Relaxed structures from a DFT study of one Na atom on free-standing pristine monolayer 1T-SnS2

They can include metastable forms and reference structures, such as a clean host or a free molecule. Learned potentials proposed many of the starting structures, and made any amorphous part.

A slab (NaS32Sn16, net moment 1 μB), relaxed in r2SCAN+rVV10:
49
Lattice="14.6204 0 0 -7.3102 12.6617 0 0 0 17" pbc="T T F"
S 8.204 2.647 6.132
S 4.597 2.658 6.133
S 11.885 2.657 6.138
S 6.392 5.768 6.131
S 10.052 5.79 6.135
S 8.246 8.952 6.101
S -4.543 12.124 6.102
S -0.903 12.14 6.136
S 2.726 12.119 6.136
S 6.367 12.152 6.109
S 0.886 2.641 6.156
S -0.917 5.782 6.161
S 2.737 5.805 6.159
S -2.772 8.985 6.159
S 0.93 8.98 6.159
S 4.55 8.988 6.154
Sn -6.396 11.08 7.461
Sn 2.766 1.601 7.586
Sn 6.404 1.59 7.602
Sn 10.039 1.59 7.607
Sn 13.679 1.601 7.591
Sn -2.744 4.75 7.62
Sn 8.222 4.737 7.6
Sn 0.912 4.753 7.627
Sn 4.565 4.75 7.616
Sn -0.913 7.913 7.629
Sn 2.736 7.912 7.625
Sn 6.393 7.884 7.584
Sn 10.05 7.883 7.589
Sn -2.716 11.095 7.592
Sn 0.912 11.08 7.618
Sn 4.539 11.093 7.59
S 0.895 0.486 9.04
S -4.601 10.041 9.043
S 6.424 10.062 9.039
S 4.586 0.515 9.071
S 8.202 0.52 9.081
S 11.905 0.514 9.073
S -0.917 3.682 9.087
S 2.744 3.707 9.086
S 6.395 3.693 9.075
S 10.047 3.715 9.081
S -2.776 6.854 9.088
S 0.932 6.85 9.101
S 4.557 6.852 9.084
S 8.245 6.853 9.069
S 2.75 10.032 9.085
S -0.924 10.055 9.089
Na 8.207 11.087 10.899

A slab (NaS32Sn16, net moment 1 μB), relaxed in r2SCAN+rVV10:
49
Lattice="14.6204 0 0 -7.3102 12.6617 0 0 0 17" pbc="T T F"
S 0.936 2.67 6.13
S 4.634 2.678 6.107
S 8.229 2.678 6.107
S 11.927 2.67 6.13
S -0.879 5.802 6.147
S 2.775 5.827 6.135
S 6.432 5.792 6.107
S 10.088 5.827 6.135
S -2.726 9.003 6.147
S 0.969 9.003 6.147
S 4.589 8.998 6.131
S 8.274 8.997 6.13
S -4.531 12.141 6.13
S 2.775 12.14 6.13
S -0.878 12.154 6.135
S 6.432 12.157 6.135
Sn -0.879 1.623 7.565
Sn 2.815 1.627 7.567
Sn 6.432 1.606 7.588
Sn 10.049 1.627 7.567
Sn -2.71 4.777 7.606
Sn 0.953 4.777 7.606
Sn 4.605 4.77 7.588
Sn 8.258 4.77 7.588
Sn -4.53 7.93 7.606
Sn -0.879 7.936 7.616
Sn 2.773 7.93 7.606
Sn 6.432 7.892 7.567
Sn -6.346 11.093 7.565
Sn -2.699 11.102 7.606
Sn 0.942 11.102 7.606
Sn 4.589 11.093 7.567
S 0.925 0.536 9.063
S 4.622 0.547 9.063
S 8.24 0.547 9.064
S 11.939 0.536 9.064
S -0.879 3.7 9.067
S 2.783 3.733 9.063
S 6.432 3.716 9.052
S 10.08 3.733 9.063
S -2.728 6.868 9.083
S 0.97 6.869 9.083
S 4.592 6.866 9.064
S 8.271 6.867 9.063
S -4.547 10.054 9.067
S -0.879 10.071 9.083
S 2.79 10.054 9.067
S 6.432 10.074 9.064
Na 6.433 12.157 10.893
